Relaxed structures from a DFT study of P on Ge's site next to a vacancy of Si in SiGe (F-43m)

They can include metastable forms and reference structures, such as a clean host or a free molecule. Learned potentials proposed many of the starting structures, and made any amorphous part.

A periodic cell (Ge127PSi127, net moment 1 μB), relaxed in HSE06:
255
Lattice="-11.1025 11.1025 11.1025 11.1025 -11.1025 11.1025 11.1025 11.1025 -11.1025" pbc="T T T"
Ge 11.093 11.104 -8.335
Si 12.483 9.718 -6.951
Si 9.723 6.951 -6.923
Si 6.937 9.71 -6.938
Ge 8.324 11.103 -5.552
Ge 8.352 5.559 -5.528
Ge 13.889 5.557 -5.545
Ge 11.107 8.339 -5.545
Ge 5.545 13.881 -5.545
Si 15.271 4.162 -4.161
Si 6.94 6.939 -4.157
Si 12.49 6.94 -4.162
Si 9.713 9.721 -4.161
Si 6.937 12.492 -4.163
Si 4.151 15.265 -4.152
Si 9.727 4.177 -4.133
Ge 8.328 2.778 -2.766
Ge 13.881 2.777 -2.772
Ge 5.547 5.554 -2.774
Ge 11.112 5.561 -2.756
Ge 8.327 8.331 -2.772
Ge 13.877 8.326 -2.784
Ge 5.547 11.1 -2.779
Ge 5.548 16.654 -2.772
Ge 2.773 19.428 -2.77
Si 4.16 1.391 -1.385
Si 9.717 1.385 -1.383
Si 15.27 1.386 -1.386
Si 6.935 4.167 -1.383
Si 12.496 4.163 -1.379
Si 4.152 6.947 -1.388
Si 9.713 6.945 -1.379
Si 15.262 6.936 -1.394
Si 6.936 9.719 -1.386
Si 12.487 9.711 -1.394
Si 4.156 12.488 -1.389
Si 4.158 18.036 -1.383
Si 1.382 20.812 -1.383
Ge 2.77 0 0
Ge 5.539 2.787 0.003
Ge 11.105 2.773 0.003
Ge 16.658 2.778 -0.001
Ge 2.737 5.592 0.002
Ge 8.323 5.554 0.003
Ge 13.881 5.552 0.003
Ge 5.544 8.333 0
Ge 11.103 8.331 0.003
Ge 2.763 11.11 0.003
Ge 8.328 11.108 -0.001
Ge 5.549 13.873 -0.001
Ge 2.766 16.648 0.004
Si 1.382 1.392 1.384
Si 6.938 1.387 1.385
Si 12.496 1.384 1.387
Si 18.041 1.388 1.392
Si 4.14 4.188 1.384
Si 9.713 4.163 1.386
Si 15.273 4.167 1.388
Si 6.934 6.946 1.387
Si 12.489 6.938 1.388
Si 1.325 7.002 1.386
Si 4.153 9.721 1.388
Si 9.717 9.723 1.388
Si 1.371 12.498 1.388
Si 6.939 12.49 1.392
Si 4.159 15.259 1.386
Si 1.381 18.036 1.391
Si -1.428 15.226 1.514
Ge 5.549 -0.001 2.77
Ge 11.116 -0.013 2.772
Ge 16.651 -0.003 2.78
Ge -2.776 2.78 2.778
Ge 2.768 2.784 2.77
Ge 8.326 2.775 2.772
Ge 13.885 2.776 2.771
Ge -0.012 5.568 2.775
Ge 5.538 5.565 2.772
Ge 11.101 5.551 2.774
Ge 8.326 8.334 2.771
Ge 13.875 8.325 2.779
Ge 2.743 8.356 2.776
Ge 5.548 11.1 2.78
Ge -0.074 11.168 2.769
Ge 2.768 13.878 2.779
Ge 5.552 16.645 2.767
Ge 0.003 16.658 2.802
Ge -2.776 19.422 2.779
Ge 2.772 19.426 2.773
Si -1.427 12.621 4.147
Si -4.034 15.227 4.147
Si 6.944 -1.39 4.153
Si 12.505 -1.406 4.161
Si -1.388 1.389 4.165
Si 4.161 1.393 4.153
Si 9.721 1.383 4.154
Si 15.261 1.387 4.17
Si -4.166 4.169 4.168
Si 1.383 4.173 4.161
Si 6.933 4.17 4.154
Si 12.499 4.166 4.155
Si 9.717 6.948 4.155
Si -1.4 6.963 4.152
Si 4.145 6.954 4.161
Si 6.938 9.711 4.17
Si 1.338 9.752 4.151
Si 4.158 12.489 4.164
Si 1.399 15.275 4.179
Si 4.166 18.035 4.151
Ge 5.553 -2.785 5.529
Ge 16.655 -2.79 5.547
Ge 2.765 0.002 5.529
Ge 8.327 0.002 5.54
Ge 5.552 2.777 5.54
Ge 11.111 2.776 5.535
Ge -2.775 5.564 5.549
Ge 8.327 5.56 5.535
Ge -0.008 8.338 5.548
Ge -2.782 11.149 5.519
Ge 2.76 11.104 5.547
Ge -5.506 13.872 5.519
Ge 8.329 -5.546 5.553
Ge 11.104 -2.775 5.552
Ge 13.869 -0.003 5.559
Ge 0.004 2.779 5.553
Ge 2.775 5.554 5.552
Ge 13.879 5.554 5.553
Ge -5.552 8.339 5.558
Ge 5.548 8.319 5.559
Ge 11.105 8.329 5.553
Ge 8.329 11.097 5.558
Ge 0.007 13.904 5.574
Ge 5.551 13.876 5.55
Si 9.72 -6.933 6.938
Si 6.935 -4.154 6.94
Si 12.493 -4.164 6.936
Si 4.143 -1.407 6.893
Si 9.709 -1.381 6.939
Si 15.26 -1.395 6.937
Si 1.397 1.385 6.94
Si 6.937 1.386 6.926
Si 12.471 1.391 6.95
Si -1.382 4.169 6.938
Si 4.17 4.158 6.939
Si 9.727 4.177 6.906
Si -4.163 6.943 6.943
Si 1.387 6.943 6.936
Si 6.941 6.921 6.95
Si 12.49 6.939 6.943
Si -1.393 9.743 6.917
Si 4.156 9.71 6.937
Si -4.162 12.493 6.949
Si 1.387 12.492 6.946
Si 6.94 12.489 6.939
Si -6.911 15.261 6.917
Si -6.939 9.716 6.951
Si 9.713 9.703 6.951
Ge 8.33 -8.325 8.324
Ge 5.554 -5.551 8.326
Ge 11.097 -5.534 8.332
Ge 8.316 -2.753 8.332
Ge 13.861 -2.767 8.333
Ge 0 0.003 8.326
Ge 5.52 -0.03 8.264
Ge 11.067 0.013 8.347
Ge -2.774 2.779 8.324
Ge 2.797 2.766 8.332
Ge 8.346 2.795 8.281
Ge 13.856 2.776 8.344
Ge 0.016 5.547 8.332
Ge 5.564 5.516 8.348
Ge 11.099 5.548 8.326
Ge -2.769 8.34 8.317
Ge 2.783 8.311 8.333
Ge 8.327 8.305 8.344
Ge -5.55 11.105 8.335
Ge 0.002 11.099 8.329
Ge 5.548 11.099 8.324
Ge 11.102 11.101 8.33
Ge -8.314 13.886 8.317
Si 9.712 -9.714 9.715
Si 6.944 -6.935 9.714
Si 12.491 -6.928 9.708
Si 9.698 -4.137 9.721
Si 6.896 -1.355 9.703
Si 12.463 -1.37 9.722
Si 4.195 1.345 9.703
Si -1.385 1.393 9.714
Si 9.647 1.412 9.733
Si 1.414 4.148 9.721
Si 6.963 4.097 9.733
Si -4.163 4.162 9.715
Si 12.455 4.159 9.741
Si -1.377 6.94 9.708
Si 4.18 6.913 9.722
Si 9.709 6.905 9.741
Si -4.161 9.712 9.717
Si 1.395 9.704 9.715
Si 6.936 9.708 9.714
Ge 11.102 -8.32 11.097
Ge 8.322 -5.54 11.105
Ge 5.537 -2.773 11.089
Ge 11 -2.671 11.117
Ge 2.777 -0.013 11.089
Ge 8.02 0.25 11.107
Ge 5.8 2.47 11.106
Ge 0.01 2.771 11.105
Ge 11.047 2.776 11.142
Ge 2.879 5.45 11.117
Ge 8.327 5.497 11.143
Ge -2.77 5.552 11.097
Ge -5.552 8.322 11.103
Ge 0.04 8.289 11.105
Ge 5.558 8.315 11.106
Ge 11.096 8.318 11.106
Ge -2.765 11.091 11.105
Ge 2.781 11.096 11.103
Ge 8.321 11.101 11.101
Si 9.712 -6.931 12.488
Si 6.93 -4.147 12.487
Si 4.16 -1.39 12.485
Si 9.534 -1.215 12.477
Si 1.403 1.38 12.487
Si 4.336 3.984 12.478
Si -1.381 4.162 12.488
Si -4.16 6.934 12.487
Si 1.45 6.877 12.488
Si 6.946 6.923 12.491
Si -6.942 9.712 12.487
Si -1.364 9.692 12.487
Si 4.169 9.705 12.491
Si 9.707 9.711 12.488
Ge 5.558 0.008 13.832
Ge 5.554 -5.543 13.88
Ge 8.303 -2.739 13.872
Ge 0.007 0.004 13.88
Ge -2.772 2.776 13.881
Ge 2.811 2.752 13.872
P 8.313 2.763 13.883
Ge 0.016 5.54 13.878
Ge 5.616 5.478 13.871
Ge -2.768 8.32 13.873
Ge 2.804 8.295 13.879
Si 4.167 -4.156 15.27
Si 1.395 -1.383 15.27
Si 6.921 -1.359 15.257
Si -1.384 1.387 15.271
Si 4.192 1.37 15.257
Si -4.163 4.164 15.267
Si 1.411 4.152 15.255
Si -1.379 6.935 15.263
Si 4.2 6.89 15.253
Ge 2.787 0 16.661
Ge 0.011 2.777 16.651
Ge 2.785 5.544 16.651
Si 1.391 1.389 18.045

A periodic cell (Ge127PSi127, charge -1, net moment 2 μB), relaxed in r2SCAN:
255
Lattice="-11.0935 11.0935 11.0935 11.0935 -11.0935 11.0935 11.0935 11.0935 -11.0935" pbc="T T T"
Si 9.719 9.711 -9.71
Ge 8.325 8.321 -8.322
Ge 8.319 13.865 -8.32
Si 9.702 6.929 -6.931
Si 6.933 9.703 -6.932
Ge 13.865 5.555 -5.556
Ge 11.094 8.321 -5.553
Ge 8.313 5.54 -5.541
Ge 5.546 8.314 -5.544
Ge 8.319 11.093 -5.547
Si 15.251 4.165 -4.165
Si 6.923 6.922 -4.151
Si 12.466 6.924 -4.162
Si 9.704 9.703 -4.161
Si 6.93 12.478 -4.159
Si 4.158 15.256 -4.159
Si 4.131 4.097 -4.083
Ge 13.864 2.776 -2.774
Ge 5.541 5.526 -2.767
Ge 11.07 5.529 -2.775
Ge 2.774 8.314 -2.772
Ge 8.316 8.314 -2.774
Ge 13.858 8.315 -2.776
Ge 5.544 11.091 -2.772
Ge 11.091 11.092 -2.774
Ge 8.317 13.866 -2.771
Ge 2.888 2.659 -2.577
Si 15.252 1.387 -1.386
Si 1.41 4.137 -1.39
Si 6.851 4.094 -1.356
Si 12.472 4.159 -1.386
Si 4.154 6.92 -1.383
Si 9.687 6.916 -1.383
Si 15.249 6.933 -1.389
Si 6.934 9.703 -1.382
Si 12.474 9.701 -1.386
Si 4.158 12.48 -1.387
Si 1.387 15.26 -1.386
Ge 2.893 0.202 -0.118
Ge 5.336 2.649 -0.123
Ge 13.864 -0.001 0.003
Ge 19.421 0.002 -0.003
Ge 0.005 2.784 0.011
Ge 11.082 2.771 -0.003
Ge 16.641 2.773 0
Ge 2.763 5.542 0.012
Ge 8.285 5.513 -0.013
Ge 13.862 5.547 0
Ge 5.544 8.313 -0.002
Ge 11.083 8.31 0
Ge 2.772 11.092 0
Ge 8.324 11.091 0.007
Ge -0.002 13.871 0.001
Ge 5.546 13.868 0.002
Ge 2.775 16.649 -0.003
Ge 0.033 19.447 -0.014
Si 4.13 -1.308 1.323
Si 6.852 1.418 1.321
Si 15.251 -1.391 1.391
Si 1.412 1.383 1.363
Si 12.472 1.388 1.385
Si 18.028 1.383 1.385
Si 4.166 4.134 1.361
Si 9.69 4.156 1.382
Si 15.25 4.159 1.385
Si 1.385 6.936 1.387
Si 6.929 6.922 1.384
Si 12.476 6.934 1.391
Si 4.162 9.705 1.386
Si 9.715 9.705 1.399
Si 1.386 12.482 1.386
Si 6.937 12.481 1.391
Si -1.389 15.257 1.391
Si 4.158 15.26 1.385
Si 1.39 18.042 1.382
Ge 2.786 -2.74 2.74
Ge 8.285 2.76 2.74
Ge 8.312 -2.767 2.766
Ge 13.865 -2.782 2.781
Ge 0.01 0.012 2.763
Ge 5.541 0.006 2.752
Ge 11.07 -0.002 2.756
Ge 16.639 -0.002 2.774
Ge 2.762 2.786 2.769
Ge 13.861 2.774 2.774
Ge 0 5.546 2.773
Ge 5.534 5.536 2.763
Ge 11.084 5.543 2.77
Ge 2.774 8.321 2.773
Ge 8.318 8.315 2.772
Ge -0.001 11.093 2.773
Ge 5.547 11.094 2.774
Ge -2.778 13.867 2.781
Ge 2.771 13.871 2.774
Ge 0.002 16.648 2.77
Si 4.155 -4.143 4.143
Si 1.388 -1.383 4.148
Si 6.923 -1.378 4.149
Si 4.155 1.391 4.146
Si 9.687 1.39 4.142
Si 6.929 4.158 4.148
Si 9.702 -4.157 4.155
Si 15.248 -4.176 4.177
Si 12.466 -1.388 4.15
Si -1.385 1.384 4.157
Si 15.25 1.385 4.159
Si 1.385 4.16 4.163
Si 12.476 4.164 4.161
Si 18.024 4.154 4.158
Si -1.384 6.93 4.156
Si 4.161 6.931 4.158
Si 9.71 6.936 4.163
Si 1.391 9.708 4.158
Si 6.936 9.707 4.161
Si -1.389 12.478 4.161
Si 4.16 12.483 4.16
Si -4.171 15.223 4.196
Si 1.381 15.256 4.161
Ge 8.325 -5.548 5.547
Ge 5.546 -2.771 5.54
Ge 11.094 -2.779 5.547
Ge 2.774 0.002 5.54
Ge 8.316 0 5.54
Ge 13.858 -0.003 5.541
Ge -0.001 2.771 5.547
Ge 5.544 2.771 5.54
Ge 11.083 2.774 5.537
Ge 16.636 2.772 5.548
Ge -2.769 5.536 5.54
Ge 2.774 5.547 5.547
Ge 8.318 5.546 5.541
Ge 13.865 5.554 5.55
Ge -5.53 8.313 5.539
Ge 0.009 8.314 5.541
Ge 5.546 8.32 5.547
Ge -2.769 11.076 5.54
Ge 2.773 11.097 5.549
Ge 8.325 11.093 5.55
Ge -0.009 13.867 5.55
Ge 5.548 13.874 5.541
Ge 13.879 -5.579 5.579
Ge 11.099 8.326 5.553
Ge -5.561 13.829 5.602
Si 9.718 -6.936 6.937
Si 6.933 -4.159 6.929
Si 12.482 -4.171 6.937
Si 4.155 -1.388 6.93
Si 9.704 -1.387 6.929
Si 15.248 -1.39 6.931
Si 1.386 1.383 6.932
Si 6.934 1.391 6.93
Si 12.474 1.388 6.928
Si -1.386 4.154 6.934
Si 4.162 4.159 6.931
Si 9.715 4.173 6.932
Si -4.151 6.921 6.923
Si 1.391 6.932 6.935
Si 6.936 6.935 6.933
Si 12.51 6.969 6.943
Si -1.375 9.696 6.923
Si 4.16 9.709 6.935
Si 9.717 9.716 6.943
Si 1.382 12.481 6.934
Si 6.936 12.485 6.932
Si -1.424 15.223 6.943
Si -6.819 9.742 6.968
Si -4.198 12.366 6.97
Ge 8.327 -8.322 8.322
Ge 11.104 -5.557 8.331
Ge 5.546 -5.546 8.318
Ge 8.319 -2.773 8.319
Ge 5.544 0.001 8.317
Ge 11.091 0 8.318
Ge 2.772 2.774 8.319
Ge 8.324 2.781 8.317
Ge 13.862 2.775 8.319
Ge -0.001 5.547 8.319
Ge 5.547 5.548 8.32
Ge -5.548 5.551 8.319
Ge 11.11 5.568 8.318
Ge -2.769 8.315 8.302
Ge 2.773 8.322 8.323
Ge 8.325 8.323 8.32
Ge -8.283 8.376 8.333
P -5.562 11.106 8.331
Ge -0.006 11.094 8.32
Ge 5.549 11.095 8.321
Ge -2.832 13.83 8.333
Si -4.199 9.745 9.592
Si 9.721 -9.703 9.711
Si 6.935 -6.935 9.703
Si 9.708 -4.162 9.704
Si 6.93 -1.385 9.705
Si 12.48 -1.388 9.703
Si -1.387 1.385 9.709
Si 4.158 1.387 9.707
Si 9.706 1.39 9.705
Si -4.162 4.162 9.707
Si 1.386 4.16 9.708
Si 6.937 4.165 9.708
Si -6.932 6.945 9.704
Si -1.389 6.935 9.704
Si 4.16 6.933 9.71
Si 9.723 6.951 9.71
Si 1.382 9.708 9.707
Si 6.936 9.706 9.711
Si -9.642 9.785 9.736
Si -1.402 12.478 9.704
Ge 8.319 -5.547 11.091
Ge 5.542 -2.772 11.092
Ge 11.092 -2.773 11.091
Ge 2.769 -0.001 11.094
Ge 8.317 0.003 11.092
Ge -0.002 2.774 11.097
Ge 5.546 2.776 11.094
Ge 2.771 5.548 11.097
Ge -2.778 5.555 11.093
Ge 8.328 5.555 11.093
Ge -0.009 8.324 11.093
Ge 5.548 8.315 11.101
Ge -5.562 8.377 11.055
Ge -2.832 11.108 11.056
Si -4.171 6.97 12.449
Si -1.425 9.717 12.449
Si 9.703 -6.933 12.48
Si 6.931 -4.162 12.474
Si 4.158 -1.386 12.482
Si 9.708 -1.386 12.474
Si 1.387 1.388 12.486
Si 6.932 1.387 12.482
Si -1.389 4.165 12.483
Si 4.158 4.159 12.486
Si 1.38 6.935 12.483
Si 6.934 6.924 12.493
Ge -5.546 5.568 13.849
Ge 5.546 -5.548 13.865
Ge 2.772 -2.77 13.874
Ge 8.325 -2.779 13.856
Ge 0.016 -0.001 13.888
Ge 5.546 0 13.87
Ge -2.766 2.774 13.875
Ge 2.775 2.771 13.875
Ge 0.002 5.544 13.874
Ge 5.547 5.53 13.888
Si 6.942 -1.397 15.24
Si -4.16 4.173 15.244
Si 4.161 -4.16 15.253
Si 1.416 -1.377 15.289
Si -1.372 1.39 15.271
Si 4.161 1.384 15.264
Si 1.39 4.156 15.268
Ge 2.811 0.013 16.695
Ge 0.032 2.76 16.672
Si 1.45 1.415 18.103
Ge 0.021 0.005 19.418

A periodic cell (Ge127PSi127, charge -1), relaxed in r2SCAN:
255
Lattice="-11.0935 11.0935 11.0935 11.0935 -11.0935 11.0935 11.0935 11.0935 -11.0935" pbc="T T T"
Ge 8.32 8.319 -8.318
Si 9.701 6.929 -6.929
Si 6.928 9.694 -6.924
Ge 13.868 5.587 -5.586
Ge 11.098 8.327 -5.564
Ge 8.322 11.091 -5.551
Ge 8.315 5.536 -5.532
Ge 5.547 8.297 -5.527
Ge 5.538 13.867 -5.537
Si 15.248 4.184 -4.184
Si 12.47 6.933 -4.169
Si 4.156 9.696 -4.155
Si 9.703 9.699 -4.164
Si 6.934 12.479 -4.159
Si 4.158 15.26 -4.151
Si 6.914 6.895 -4.133
Si 4.142 3.98 -3.962
Ge 13.867 2.786 -2.783
Ge 19.402 2.773 -2.774
Ge 11.079 5.537 -2.777
Ge 2.779 8.303 -2.763
Ge 8.317 8.302 -2.772
Ge 13.861 8.323 -2.781
Ge 5.549 11.087 -2.772
Ge 11.09 11.091 -2.776
Ge 2.773 13.869 -2.765
Ge 8.269 2.748 -2.737
Ge 5.555 5.482 -2.719
Ge 2.766 2.49 -2.475
Si 9.708 1.387 -1.387
Si 15.249 1.389 -1.385
Si 20.789 1.389 -1.385
Si 12.479 4.163 -1.388
Si 18.016 4.165 -1.392
Si 4.156 6.903 -1.376
Si 9.71 6.931 -1.378
Si 6.935 9.697 -1.383
Si 4.163 12.479 -1.385
Si 1.386 15.262 -1.382
Si 1.392 4.119 -1.346
Si 6.89 4.092 -1.282
Ge 2.768 0.301 -0.283
Ge 5.344 2.587 -0.184
Ge 8.269 0.037 -0.024
Ge 13.867 -0.009 0.013
Ge 19.402 0 0
Ge 11.094 2.775 0.001
Ge 16.634 2.776 0.002
Ge 2.787 5.516 0.03
Ge 8.325 5.532 -0.007
Ge 13.865 5.552 0
Ge 0.004 8.313 0
Ge 5.549 8.303 -0.001
Ge 11.099 8.324 0
Ge 2.772 11.089 -0.004
Ge 8.324 11.089 0.005
Ge -0.004 13.871 0.003
Ge 5.548 13.871 0.001
Ge 2.775 16.656 -0.005
Si 4.142 -1.188 1.207
Si 1.391 1.428 1.346
Si 6.892 1.492 1.321
Si 4.242 4.112 1.339
Si 15.248 -1.41 1.411
Si 20.8 -1.381 1.382
Si 12.479 1.386 1.389
Si 18.016 1.382 1.391
Si 9.715 4.167 1.394
Si 15.249 4.162 1.389
Si 1.393 6.922 1.383
Si 6.942 6.92 1.388
Si 12.484 6.941 1.392
Si -1.382 9.705 1.381
Si 4.16 9.698 1.377
Si 9.717 9.708 1.398
Si 1.388 12.482 1.383
Si 6.934 12.48 1.387
Si -1.391 15.259 1.396
Si 4.159 15.266 1.381
Si 1.392 18.058 1.371
Ge 2.791 -2.663 2.666
Ge 0.011 0.017 2.746
Ge 5.556 0.055 2.709
Ge 2.787 2.804 2.743
Ge 8.315 -2.758 2.762
Ge 13.868 -2.813 2.814
Ge 11.079 -0.004 2.763
Ge 16.634 -0.009 2.783
Ge 8.326 2.767 2.76
Ge 13.865 2.773 2.778
Ge 19.393 2.773 2.784
Ge -0.004 5.547 2.773
Ge 5.54 5.538 2.765
Ge 11.101 5.55 2.776
Ge 2.777 8.313 2.77
Ge 8.32 8.318 2.771
Ge 0.003 11.092 2.772
Ge 5.539 11.092 2.764
Ge -2.779 13.866 2.792
Ge 2.771 13.875 2.769
Ge 0.005 16.658 2.767
Si 4.155 -4.094 4.097
Si 1.393 -1.368 4.132
Si 6.914 -1.36 4.122
Si -1.384 1.389 4.149
Si 4.156 1.398 4.13
Si 1.392 4.157 4.149
Si 6.942 4.162 4.147
Si 9.701 -4.155 4.156
Si 15.249 -4.223 4.226
Si 12.471 -1.396 4.16
Si 9.711 1.396 4.158
Si 15.249 1.384 4.167
Si 12.484 4.166 4.168
Si 18.015 4.159 4.168
Si -1.383 6.932 4.159
Si 4.168 6.93 4.156
Si 9.71 6.934 4.161
Si -4.145 9.701 4.154
Si 1.396 9.704 4.153
Si 6.923 9.704 4.151
Si -1.382 12.478 4.164
Si 4.158 12.484 4.153
Si -4.175 15.216 4.215
Si 1.383 15.264 4.155
Ge 8.32 -5.544 5.545
Ge 5.547 -2.753 5.524
Ge 2.779 0.011 5.53
Ge 8.317 0.002 5.529
Ge 13.861 -0.007 5.549
Ge 0.004 2.774 5.54
Ge 5.549 2.772 5.53
Ge -2.768 5.539 5.544
Ge 2.777 5.544 5.54
Ge 8.32 5.545 5.545
Ge -5.527 8.315 5.542
Ge 0.017 8.313 5.539
Ge 5.54 8.321 5.547
Ge 11.089 8.324 5.55
Ge -2.756 11.076 5.549
Ge 2.775 11.096 5.544
Ge 8.299 11.093 5.535
Ge 5.542 13.881 5.533
Ge 11.098 -2.79 5.554
Ge 11.1 2.774 5.551
Ge 13.869 5.556 5.553
Ge -5.559 13.805 5.629
Ge -0.003 13.873 5.551
Ge 13.885 -5.654 5.656
Si 9.707 -6.938 6.939
Si 6.928 -4.15 6.921
Si 4.156 -1.382 6.923
Si 9.703 -1.39 6.926
Si 1.385 1.382 6.927
Si 6.935 1.39 6.924
Si 12.483 1.387 6.939
Si -1.382 4.155 6.932
Si 4.16 4.151 6.924
Si 9.718 4.172 6.934
Si -4.145 6.928 6.928
Si 1.396 6.926 6.931
Si 6.923 6.925 6.93
Si 12.503 6.967 6.939
Si -1.359 9.697 6.923
Si 4.158 9.709 6.935
Si 9.666 9.693 6.92
Si 1.389 12.483 6.931
Si 6.922 12.487 6.927
Si 12.487 -4.188 6.952
Si -6.817 9.744 6.97
Si -4.178 12.362 6.988
Si -1.418 15.221 6.951
Ge 11.105 -5.575 8.336
Ge 5.541 -5.536 8.311
Ge 8.322 -2.777 8.317
Ge 5.549 0.002 8.314
Ge 11.09 -0.003 8.318
Ge -2.774 2.775 8.322
Ge 2.772 2.77 8.316
Ge 8.324 2.778 8.316
Ge 0.003 5.546 8.319
Ge 5.539 5.538 8.318
Ge -5.545 5.559 8.322
Ge 11.107 5.567 8.321
Ge -2.757 8.323 8.302
Ge 2.775 8.318 8.323
Ge 8.299 8.309 8.32
Ge -8.291 8.375 8.322
P -5.556 11.103 8.329
Ge 0.006 11.096 8.322
Ge 5.541 11.096 8.322
Ge 11.04 11.069 8.295
Si -4.178 9.762 9.589
Si 4.155 -4.153 9.704
Si 9.71 -4.171 9.709
Si 1.389 -1.381 9.707
Si 6.934 -1.386 9.705
Si 12.479 -1.393 9.702
Si -1.388 1.386 9.708
Si 4.163 1.388 9.706
Si 9.706 1.389 9.706
Si -4.16 4.167 9.708
Si 1.388 4.157 9.708
Si 6.934 4.161 9.707
Si -1.382 6.938 9.705
Si 4.158 6.927 9.71
Si 9.707 6.944 9.706
Si -6.935 6.956 9.701
Si 1.389 9.705 9.709
Si 6.922 9.701 9.713
Ge -5.558 8.403 11.032
Ge 11.037 -8.291 11.122
Ge 8.3 -5.536 11.093
Ge 5.538 -2.764 11.093
Ge 2.773 0.008 11.096
Ge 8.32 0.002 11.095
Ge -0.004 2.777 11.097
Ge 5.548 2.775 11.098
Ge 2.771 5.543 11.101
Ge 8.32 5.549 11.097
Ge -2.779 5.565 11.092
Ge -0.003 8.325 11.099
Ge 5.542 8.307 11.107
Ge 11.1 8.344 11.078
Si -4.175 6.988 12.443
Si -1.418 9.724 12.448
Si 9.665 -6.915 12.498
Si 6.922 -4.152 12.479
Si 4.158 -1.377 12.486
Si 1.386 1.392 12.488
Si 6.934 1.388 12.487
Si -1.391 4.169 12.485
Si 4.159 4.155 12.492
Si 1.383 6.929 12.491
Si 6.929 6.918 12.5
Ge -5.547 5.582 13.838
Ge 5.543 -5.544 13.869
Ge 2.776 -2.766 13.875
Ge 8.325 -2.776 13.859
Ge 0.014 0.001 13.886
Ge 5.549 0.002 13.878
Ge -2.774 2.777 13.868
Ge 2.775 2.768 13.882
Ge 0.005 5.541 13.884
Ge 5.546 5.519 13.902
Si -4.165 4.18 15.238
Si 4.163 -4.156 15.258
Si 1.41 -1.381 15.286
Si -1.387 1.386 15.263
Si 4.159 1.381 15.275
Si 1.392 4.145 15.283
Ge 2.802 0.002 16.694
Ge 0.005 2.759 16.662
Si 1.386 1.37 18.081
Si 1.387 -1.33 20.783
